Relaxed structures from a DFT study of cyclo[CH2CH2CHCHCH] adsorbed on Al-terminated RuAl(100)

They can include metastable forms and reference structures, such as a clean host or a free molecule. Learned potentials proposed many of the starting structures, and made any amorphous part.

A slab (Al48C5H7Ru36), relaxed in rev-vdW-DF2 with the first 48 atoms held:
96
Lattice="10.7907 0 0 -4.1503 9.9606 0 0 0 27.5" pbc="T T F"
Al 0 0 6
Al 4.15 0.83 6
Al 8.3 1.66 6
Al 1.66 2.49 6
Al 5.81 3.32 6
Al -0.83 4.15 6
Al 3.32 4.98 6
Al 7.471 5.81 6
Al 0.83 6.64 6
Al 4.98 7.471 6
Al -1.66 8.3 6
Al 2.49 9.131 6
Ru 2.075 0.415 7.496
Ru 6.225 1.245 7.496
Ru -0.415 2.075 7.496
Ru 3.735 2.905 7.496
Ru 7.886 3.735 7.496
Ru 1.245 4.565 7.496
Ru 5.395 5.395 7.496
Ru -1.245 6.225 7.496
Ru 2.905 7.056 7.496
Ru 7.055 7.886 7.496
Ru 0.415 8.716 7.496
Ru 4.565 9.546 7.496
Al 0 0 8.993
Al 4.15 0.83 8.993
Al 8.3 1.66 8.993
Al 1.66 2.49 8.993
Al 5.81 3.32 8.993
Al -0.83 4.15 8.993
Al 3.32 4.98 8.993
Al 7.471 5.81 8.993
Al 0.83 6.64 8.993
Al 4.98 7.471 8.993
Al -1.66 8.3 8.993
Al 2.49 9.131 8.993
Ru 2.075 0.415 10.489
Ru 6.225 1.245 10.489
Ru -0.415 2.075 10.489
Ru 3.735 2.905 10.489
Ru 7.886 3.735 10.489
Ru 1.245 4.565 10.489
Ru 5.395 5.395 10.489
Ru -1.245 6.225 10.489
Ru 2.905 7.056 10.489
Ru 7.055 7.886 10.489
Ru 0.415 8.716 10.489
Ru 4.565 9.546 10.489
Al 10.78 -0.001 11.972
Al 4.157 0.829 11.97
Al 8.301 1.659 11.989
Al 1.65 2.489 11.968
Al 5.814 3.315 11.97
Al -0.835 4.146 11.971
Al 3.318 4.99 11.968
Al 7.472 5.8 11.969
Al 0.832 6.646 11.971
Al 4.977 7.481 11.972
Al -1.65 8.303 11.969
Al 2.491 9.13 11.989
Ru 2.074 0.416 13.517
Ru 6.242 1.234 13.524
Ru -0.432 2.075 13.54
Ru 3.723 2.913 13.517
Ru 7.889 3.714 13.548
Ru 1.243 4.567 13.519
Ru 5.394 5.396 13.517
Ru -1.245 6.225 13.517
Ru 2.899 7.071 13.54
Ru 7.066 7.878 13.523
Ru 0.436 8.72 13.548
Ru 4.541 9.562 13.55
Al 4.163 0.84 14.769
Al 1.644 2.486 14.79
Al 5.806 3.305 14.769
Al -0.83 4.152 14.794
Al 3.318 4.997 14.79
Al 7.472 5.794 14.788
Al 0.829 6.639 14.794
Al 4.983 7.482 14.767
Al -1.645 8.306 14.788
Al 6.631 9.954 14.767
Al 8.304 1.643 14.986
Al 2.508 9.134 14.985
H 10.098 0.089 17.029
H 4.635 8.078 17.029
C 6.947 0.762 17.244
C 8.248 1.315 17.195
H 6.038 1.367 17.217
C 2.79 9.311 17.197
H 8.405 2.341 17.544
H 1.904 8.768 17.543
C 9.193 0.205 17.667
C 4.18 8.867 17.667
H 9.583 0.425 18.675
H 4.128 8.423 18.675

A slab (Al48C5H7Ru36), relaxed in rev-vdW-DF2 with the first 48 atoms held:
96
Lattice="10.7907 0 0 -4.1503 9.9606 0 0 0 27.5" pbc="T T F"
Al 0 0 6
Al 4.15 0.83 6
Al 8.3 1.66 6
Al 1.66 2.49 6
Al 5.81 3.32 6
Al -0.83 4.15 6
Al 3.32 4.98 6
Al 7.471 5.81 6
Al 0.83 6.64 6
Al 4.98 7.471 6
Al -1.66 8.3 6
Al 2.49 9.131 6
Ru 2.075 0.415 7.496
Ru 6.225 1.245 7.496
Ru -0.415 2.075 7.496
Ru 3.735 2.905 7.496
Ru 7.886 3.735 7.496
Ru 1.245 4.565 7.496
Ru 5.395 5.395 7.496
Ru -1.245 6.225 7.496
Ru 2.905 7.056 7.496
Ru 7.055 7.886 7.496
Ru 0.415 8.716 7.496
Ru 4.565 9.546 7.496
Al 0 0 8.993
Al 4.15 0.83 8.993
Al 8.3 1.66 8.993
Al 1.66 2.49 8.993
Al 5.81 3.32 8.993
Al -0.83 4.15 8.993
Al 3.32 4.98 8.993
Al 7.471 5.81 8.993
Al 0.83 6.64 8.993
Al 4.98 7.471 8.993
Al -1.66 8.3 8.993
Al 2.49 9.131 8.993
Ru 2.075 0.415 10.489
Ru 6.225 1.245 10.489
Ru -0.415 2.075 10.489
Ru 3.735 2.905 10.489
Ru 7.886 3.735 10.489
Ru 1.245 4.565 10.489
Ru 5.395 5.395 10.489
Ru -1.245 6.225 10.489
Ru 2.905 7.056 10.489
Ru 7.055 7.886 10.489
Ru 0.415 8.716 10.489
Ru 4.565 9.546 10.489
Al 10.78 -0.001 11.971
Al 4.157 0.828 11.97
Al 8.301 1.659 11.989
Al 1.65 2.488 11.968
Al 5.815 3.314 11.971
Al -0.835 4.146 11.971
Al 3.318 4.99 11.968
Al 7.472 5.799 11.969
Al 0.832 6.646 11.971
Al 4.977 7.481 11.971
Al -1.649 8.303 11.969
Al 2.491 9.13 11.989
Ru 2.075 0.416 13.517
Ru 6.243 1.233 13.525
Ru -0.432 2.074 13.54
Ru 3.723 2.913 13.517
Ru 7.889 3.714 13.548
Ru 1.243 4.566 13.519
Ru 5.394 5.395 13.517
Ru -1.244 6.225 13.517
Ru 2.9 7.07 13.539
Ru 7.067 7.878 13.523
Ru 0.436 8.72 13.548
Ru 4.542 9.562 13.549
Al 4.164 0.839 14.77
Al 1.644 2.485 14.79
Al 5.807 3.304 14.77
Al -0.829 4.152 14.794
Al 3.318 4.996 14.79
Al 7.472 5.794 14.788
Al 0.829 6.639 14.794
Al 4.984 7.482 14.766
Al -1.645 8.305 14.789
Al 6.632 9.953 14.767
Al 8.304 1.642 14.988
Al 2.51 9.132 14.983
H 10.107 0.099 17.027
H 4.66 8.079 17.019
C 6.948 0.743 17.246
H 6.033 1.339 17.222
C 8.244 1.308 17.191
C 2.804 9.293 17.203
H 8.39 2.334 17.547
H 1.923 8.739 17.544
C 9.2 0.206 17.664
C 4.199 8.861 17.664
H 9.586 0.43 18.673
H 4.158 8.41 18.669

A slab (Al48C5H7Ru36), relaxed in rev-vdW-DF2 with the first 48 atoms held:
96
Lattice="10.7907 0 0 -4.1503 9.9606 0 0 0 27.5" pbc="T T F"
Al 0 0 6
Al 4.15 0.83 6
Al 8.3 1.66 6
Al 1.66 2.49 6
Al 5.81 3.32 6
Al -0.83 4.15 6
Al 3.32 4.98 6
Al 7.471 5.81 6
Al 0.83 6.64 6
Al 4.98 7.471 6
Al -1.66 8.3 6
Al 2.49 9.131 6
Ru 2.075 0.415 7.496
Ru 6.225 1.245 7.496
Ru -0.415 2.075 7.496
Ru 3.735 2.905 7.496
Ru 7.886 3.735 7.496
Ru 1.245 4.565 7.496
Ru 5.395 5.395 7.496
Ru -1.245 6.225 7.496
Ru 2.905 7.056 7.496
Ru 7.055 7.886 7.496
Ru 0.415 8.716 7.496
Ru 4.565 9.546 7.496
Al 0 0 8.993
Al 4.15 0.83 8.993
Al 8.3 1.66 8.993
Al 1.66 2.49 8.993
Al 5.81 3.32 8.993
Al -0.83 4.15 8.993
Al 3.32 4.98 8.993
Al 7.471 5.81 8.993
Al 0.83 6.64 8.993
Al 4.98 7.471 8.993
Al -1.66 8.3 8.993
Al 2.49 9.131 8.993
Ru 2.075 0.415 10.489
Ru 6.225 1.245 10.489
Ru -0.415 2.075 10.489
Ru 3.735 2.905 10.489
Ru 7.886 3.735 10.489
Ru 1.245 4.565 10.489
Ru 5.395 5.395 10.489
Ru -1.245 6.225 10.489
Ru 2.905 7.056 10.489
Ru 7.055 7.886 10.489
Ru 0.415 8.716 10.489
Ru 4.565 9.546 10.489
Al 4.125 0.832 11.963
Al 8.328 1.658 11.984
Al 1.665 2.495 11.979
Al 5.796 3.348 11.985
Al -0.832 4.144 11.971
Al 3.324 4.997 11.992
Al 7.459 5.803 11.976
Al 0.842 6.642 11.974
Al 4.979 7.453 11.99
Al -1.654 8.303 11.968
Al 2.497 9.109 11.983
Al 6.634 9.958 11.974
Ru 6.227 1.253 13.408
Ru 2.066 0.412 13.517
Ru -0.421 2.072 13.537
Ru 7.865 3.7 13.509
Ru 1.241 4.572 13.528
Ru -1.242 6.224 13.509
Ru 7.064 7.876 13.526
Ru 0.441 8.725 13.524
Ru 4.541 9.553 13.524
Ru 3.757 2.914 13.553
Ru 5.401 5.36 13.582
Ru 2.901 7.097 13.573
Al 4.171 0.834 14.767
Al 1.666 2.489 14.788
Al -0.861 4.14 14.781
Al 3.316 4.995 14.813
Al 7.484 5.773 14.79
Al 0.827 6.657 14.805
Al 4.984 7.481 14.8
Al -1.635 8.308 14.781
Al 6.615 9.954 14.788
Al 8.292 1.65 15.004
Al 5.851 3.22 15.073
Al 2.482 9.252 15.052
H 4.425 0.453 16.733
C 7.46 1.516 16.841
C 6.645 0.176 16.923
C 6.394 2.642 16.972
H 6.854 3.548 17.411
C 5.269 0.562 17.492
H 3.002 9.433 17.607
H 8.185 1.569 17.677
C 5.341 2.036 17.915
H 4.353 2.531 17.881
H 0.768 9.848 18.292
H 5.694 2.086 18.963

A slab (Al48C5H7Ru36), relaxed in rev-vdW-DF2 with the first 48 atoms held:
96
Lattice="10.7907 0 0 -4.1503 9.9606 0 0 0 27.5" pbc="T T F"
Al 0 0 6
Al 4.15 0.83 6
Al 8.3 1.66 6
Al 1.66 2.49 6
Al 5.81 3.32 6
Al -0.83 4.15 6
Al 3.32 4.98 6
Al 7.471 5.81 6
Al 0.83 6.64 6
Al 4.98 7.471 6
Al -1.66 8.3 6
Al 2.49 9.131 6
Ru 2.075 0.415 7.496
Ru 6.225 1.245 7.496
Ru -0.415 2.075 7.496
Ru 3.735 2.905 7.496
Ru 7.886 3.735 7.496
Ru 1.245 4.565 7.496
Ru 5.395 5.395 7.496
Ru -1.245 6.225 7.496
Ru 2.905 7.056 7.496
Ru 7.055 7.886 7.496
Ru 0.415 8.716 7.496
Ru 4.565 9.546 7.496
Al 0 0 8.993
Al 4.15 0.83 8.993
Al 8.3 1.66 8.993
Al 1.66 2.49 8.993
Al 5.81 3.32 8.993
Al -0.83 4.15 8.993
Al 3.32 4.98 8.993
Al 7.471 5.81 8.993
Al 0.83 6.64 8.993
Al 4.98 7.471 8.993
Al -1.66 8.3 8.993
Al 2.49 9.131 8.993
Ru 2.075 0.415 10.489
Ru 6.225 1.245 10.489
Ru -0.415 2.075 10.489
Ru 3.735 2.905 10.489
Ru 7.886 3.735 10.489
Ru 1.245 4.565 10.489
Ru 5.395 5.395 10.489
Ru -1.245 6.225 10.489
Ru 2.905 7.056 10.489
Ru 7.055 7.886 10.489
Ru 0.415 8.716 10.489
Ru 4.565 9.546 10.489
Al 0.007 0.01 11.971
Al 4.154 0.829 11.99
Al 8.303 1.66 11.976
Al 1.658 2.494 11.99
Al 5.8 3.311 11.971
Al -0.826 4.146 11.97
Al 3.316 4.968 11.971
Al 7.471 5.809 11.961
Al 0.829 6.643 11.976
Al 4.978 7.471 11.961
Al -1.654 8.31 11.971
Al 2.485 9.133 11.97
Ru 2.09 0.436 13.524
Ru 6.217 1.237 13.544
Ru 3.717 2.877 13.548
Ru 7.883 3.737 13.517
Ru 1.241 4.554 13.544
Ru 5.398 5.399 13.517
Ru -1.25 6.227 13.516
Ru 2.908 7.054 13.516
Ru 7.053 7.881 13.512
Ru 4.569 9.542 13.516
Ru -0.398 2.082 13.553
Ru 0.415 8.733 13.553
Al 0.018 0.001 14.77
Al 8.302 1.659 14.784
Al 5.798 3.319 14.765
Al -0.836 4.155 14.796
Al 3.324 4.968 14.765
Al 7.471 5.809 14.792
Al 0.828 6.641 14.784
Al 4.979 7.471 14.792
Al -1.666 8.318 14.77
Al 2.497 9.127 14.796
Al 4.151 0.848 14.986
Al 1.676 2.497 14.988
H 5.21 2.989 17.023
H 3.236 4.298 17.026
H 1.966 0.234 17.224
C 2.569 1.144 17.247
C 3.981 1.141 17.197
C 2.014 2.444 17.193
H 4.527 0.257 17.543
H 0.987 2.601 17.544
C 4.422 2.532 17.663
C 3.122 3.393 17.664
H 4.869 2.484 18.671
H 2.903 3.782 18.672
